Relaxed structures: Ru(0001) on LiTaO3(11−20) (lithium niobate structure)

The metal film is strained to fit the substrate, and the learned potential PET-MAD placed it. DFT then relaxed the substrate's upper half and the film's two nearest planes, with the rest of the film rigid.

The substrate's slab alone (24 Li, 72 O and 24 Ta atoms), relaxed in r2SCAN+rVV10:
120
Lattice="0.4814 5.4349 0 -22.4379 0 0 0 0 29.4925" pbc="T T F"
Li -21.18 3.917 5.5
Li -13.7 3.917 5.5
Li -6.221 3.917 5.5
O -20.424 0.146 5.868
O -12.945 0.146 5.868
O -5.466 0.146 5.868
O -22.164 2.365 6.185
O -14.685 2.365 6.185
O -7.205 2.365 6.185
O -15.05 4.885 6.548
O -7.571 4.885 6.548
O -0.091 4.885 6.548
Ta -21.624 0.72 7.097
Ta -14.144 0.72 7.097
Ta -6.665 0.72 7.097
O -17.7 3.482 7.128
O -10.221 3.482 7.128
O -2.741 3.482 7.128
Li -18.512 5.169 7.16
Li -11.033 5.169 7.16
Li -3.553 5.169 7.16
Ta -15.924 3.341 7.436
Ta -8.445 3.341 7.436
Ta -0.966 3.341 7.436
O -15.87 1.531 8.319
O -8.391 1.531 8.319
O -0.912 1.531 8.319
O -20.275 4.712 8.332
O -12.796 4.712 8.332
O -5.316 4.712 8.332
Li -19.255 3.025 8.436
Li -11.776 3.025 8.436
Li -4.297 3.025 8.436
O -20.706 1.802 8.541
O -13.227 1.802 8.541
O -5.748 1.802 8.541
O -15.602 4.174 9.078
O -8.123 4.174 9.078
O -0.644 4.174 9.078
O -18.368 0.478 9.152
O -10.889 0.478 9.152
O -3.409 0.478 9.152
Ta -20.294 0.293 9.916
Ta -12.814 0.293 9.916
Ta -5.335 0.293 9.916
Ta -16.628 0.529 9.919
Ta -9.149 0.529 9.919
Ta -1.669 0.529 9.919
Li -22.119 2.681 9.97
Li -14.639 2.681 9.97
Li -7.16 2.681 9.97
O -22.096 0.518 10.551
O -14.617 0.518 10.551
O -7.137 0.518 10.551
O -16.754 2.179 10.812
O -9.275 2.179 10.812
O -1.796 2.179 10.812
O -19.419 4.161 10.899
O -11.95 4.165 10.914
O -4.479 4.158 10.909
O -19.635 1.411 11.463
O -12.16 1.412 11.473
O -4.683 1.411 11.479
O -16.595 4.929 11.515
O -9.115 4.931 11.517
O -1.625 4.94 11.533
O -14.366 3.247 11.837
O -6.889 3.242 11.841
O -21.841 3.26 11.832
Li -18.372 5.256 12.3
Li -10.896 5.27 12.335
Li -3.364 5.337 12.446
Li -21.836 5.401 12.376
Li -14.402 5.403 12.39
Li -6.935 5.396 12.378
Ta -20.047 2.933 12.507
Ta -12.581 2.931 12.517
Ta -5.094 2.944 12.506
Ta -16.317 3.244 12.472
Ta -8.846 3.243 12.468
Ta -1.353 3.248 12.462
O -18.125 3.201 13.117
O -10.653 3.202 13.119
O -3.163 3.221 13.113
O -15.878 1.45 13.289
O -8.387 1.455 13.282
O -0.883 1.452 13.272
O -20.168 4.857 13.336
O -12.711 4.856 13.35
O -5.267 4.853 13.339
O -0.719 4.209 14.025
O -15.705 4.267 13.987
O -8.244 4.262 13.991
O -20.533 2.124 14.133
O -13.084 2.132 14.156
O -5.581 2.158 14.177
O -3.39 0.577 14.656
Ta -16.375 0.741 14.934
O -10.87 0.664 14.883
Ta -8.905 0.739 14.916
Ta -1.442 0.697 14.87
Ta -20.29 0.117 15.022
Ta -12.821 0.132 15.024
Ta -5.357 0.159 14.989
O -18.339 0.659 14.963
Li -22.139 3.017 15.223
Li -3.227 2.954 15.226
Li -18.224 2.829 15.3
Li -10.714 2.868 15.272
Li -14.649 3.214 15.254
Li -7.19 3.221 15.256
O -14.643 0.224 15.707
O -7.178 0.218 15.682
O -22.092 0.343 15.667
O -1.541 2.233 15.827
O -16.366 2.317 15.824
O -8.903 2.305 15.828
O -19.436 4.081 15.954
O -11.909 4.117 15.959
O -4.39 4.2 15.986

The substrate's slab alone (24 Li, 72 O and 24 Ta atoms), relaxed in r2SCAN+rVV10:
120
Lattice="0.4814 5.4349 0 -22.4379 0 0 0 0 29.4925" pbc="T T F"
Li -21.18 3.917 5.5
Li -13.7 3.917 5.5
Li -6.221 3.917 5.5
O -20.424 0.146 5.868
O -12.945 0.146 5.868
O -5.466 0.146 5.868
O -22.164 2.365 6.185
O -14.685 2.365 6.185
O -7.205 2.365 6.185
O -15.05 4.885 6.548
O -7.571 4.885 6.548
O -0.091 4.885 6.548
Ta -21.624 0.72 7.097
Ta -14.144 0.72 7.097
Ta -6.665 0.72 7.097
O -17.7 3.482 7.128
O -10.221 3.482 7.128
O -2.741 3.482 7.128
Li -18.512 5.169 7.16
Li -11.033 5.169 7.16
Li -3.553 5.169 7.16
Ta -15.924 3.341 7.436
Ta -8.445 3.341 7.436
Ta -0.966 3.341 7.436
O -15.87 1.531 8.319
O -8.391 1.531 8.319
O -0.912 1.531 8.319
O -20.275 4.712 8.332
O -12.796 4.712 8.332
O -5.316 4.712 8.332
Li -19.255 3.025 8.436
Li -11.776 3.025 8.436
Li -4.297 3.025 8.436
O -20.706 1.802 8.541
O -13.227 1.802 8.541
O -5.748 1.802 8.541
O -15.602 4.174 9.078
O -8.123 4.174 9.078
O -0.644 4.174 9.078
O -18.368 0.478 9.152
O -10.889 0.478 9.152
O -3.409 0.478 9.152
Ta -20.294 0.293 9.916
Ta -12.814 0.293 9.916
Ta -5.335 0.293 9.916
Ta -16.628 0.529 9.919
Ta -9.149 0.529 9.919
Ta -1.669 0.529 9.919
Li -22.119 2.681 9.97
Li -14.639 2.681 9.97
Li -7.16 2.681 9.97
O -22.096 0.518 10.551
O -14.617 0.518 10.551
O -7.137 0.518 10.551
O -16.754 2.179 10.812
O -9.275 2.179 10.812
O -1.796 2.179 10.812
O -19.425 4.167 10.91
O -11.946 4.167 10.91
O -4.467 4.167 10.91
O -19.641 1.414 11.465
O -12.161 1.414 11.465
O -4.682 1.414 11.465
O -16.593 4.931 11.518
O -9.114 4.931 11.518
O -1.635 4.931 11.518
O -21.842 3.254 11.838
O -14.363 3.254 11.838
O -6.883 3.254 11.838
Li -18.375 5.263 12.311
Li -10.895 5.263 12.311
Li -3.416 5.263 12.311
Li -21.87 5.401 12.387
Li -14.39 5.401 12.387
Li -6.911 5.401 12.387
Ta -20.051 2.931 12.514
Ta -12.572 2.931 12.514
Ta -5.092 2.931 12.514
Ta -16.314 3.245 12.47
Ta -8.835 3.245 12.47
Ta -1.356 3.245 12.47
O -18.124 3.2 13.118
O -10.645 3.2 13.118
O -3.166 3.2 13.118
O -15.866 1.451 13.286
O -8.387 1.451 13.286
O -0.908 1.451 13.286
O -20.175 4.856 13.346
O -12.696 4.856 13.346
O -5.216 4.856 13.346
O -15.699 4.259 13.993
O -8.22 4.259 13.993
O -0.74 4.259 13.993
O -20.547 2.127 14.15
O -13.068 2.127 14.15
O -5.589 2.127 14.15
O -18.332 0.661 14.922
Ta -16.366 0.734 14.926
O -10.853 0.661 14.922
Ta -8.887 0.734 14.926
O -3.374 0.661 14.922
Ta -1.408 0.734 14.926
Ta -20.285 0.122 15.025
Ta -12.805 0.122 15.025
Ta -5.326 0.122 15.025
Li -22.116 3.187 15.246
Li -14.637 3.187 15.246
Li -7.158 3.187 15.246
Li -18.198 2.835 15.277
Li -10.719 2.835 15.277
Li -3.24 2.835 15.277
O -22.104 0.234 15.699
O -14.625 0.234 15.699
O -7.146 0.234 15.699
O -16.363 2.306 15.828
O -8.883 2.306 15.828
O -1.404 2.306 15.828
O -19.39 4.094 15.952
O -11.911 4.094 15.952
O -4.431 4.094 15.952

The strained film alone (72 Ru atoms), relaxed in r2SCAN+rVV10:
72
Lattice="0.4814 5.4349 0 -22.4379 0 0 0 0 29.4925" pbc="T T F"
Ru -19.309 0.138 18.357
Ru -1.83 0.44 18.357
Ru -6.79 0.742 18.357
Ru -11.749 1.044 18.357
Ru -16.709 1.346 18.357
Ru -21.668 1.648 18.357
Ru -4.19 1.949 18.357
Ru -9.149 2.251 18.357
Ru -14.109 2.553 18.357
Ru -19.068 2.855 18.357
Ru -1.59 3.157 18.357
Ru -6.549 3.459 18.357
Ru -11.509 3.761 18.357
Ru -16.468 4.063 18.357
Ru -21.428 4.365 18.357
Ru -3.949 4.667 18.357
Ru -8.909 4.969 18.357
Ru -13.868 5.271 18.357
Ru -17.68 0.051 20.349
Ru -0.201 0.353 20.349
Ru -5.161 0.655 20.349
Ru -10.12 0.957 20.349
Ru -15.08 1.258 20.349
Ru -20.039 1.56 20.349
Ru -2.561 1.862 20.349
Ru -7.52 2.164 20.349
Ru -12.48 2.466 20.349
Ru -17.439 2.768 20.349
Ru 0.039 3.07 20.349
Ru -4.92 3.372 20.349
Ru -9.88 3.674 20.349
Ru -14.839 3.976 20.349
Ru -19.799 4.278 20.349
Ru -2.32 4.58 20.349
Ru -7.28 4.882 20.349
Ru -12.239 5.184 20.349
Ru -19.307 0.136 22.422
Ru -1.828 0.438 22.422
Ru -6.788 0.74 22.422
Ru -11.747 1.042 22.422
Ru -16.707 1.344 22.422
Ru -21.666 1.646 22.422
Ru -4.188 1.948 22.422
Ru -9.147 2.25 22.422
Ru -14.107 2.552 22.422
Ru -19.066 2.854 22.422
Ru -1.588 3.156 22.422
Ru -6.547 3.458 22.422
Ru -11.507 3.76 22.422
Ru -16.466 4.062 22.422
Ru -21.426 4.364 22.422
Ru -3.947 4.665 22.422
Ru -8.907 4.968 22.422
Ru -13.866 5.269 22.422
Ru -17.654 0.036 24.55
Ru -0.175 0.338 24.55
Ru -5.135 0.64 24.55
Ru -10.094 0.942 24.55
Ru -15.054 1.244 24.55
Ru -20.013 1.546 24.55
Ru -2.535 1.847 24.55
Ru -7.494 2.149 24.55
Ru -12.454 2.451 24.55
Ru -17.413 2.753 24.55
Ru 0.065 3.055 24.55
Ru -4.894 3.357 24.55
Ru -9.854 3.659 24.55
Ru -14.813 3.961 24.55
Ru -19.773 4.263 24.55
Ru -2.294 4.565 24.55
Ru -7.254 4.867 24.55
Ru -12.213 5.169 24.55
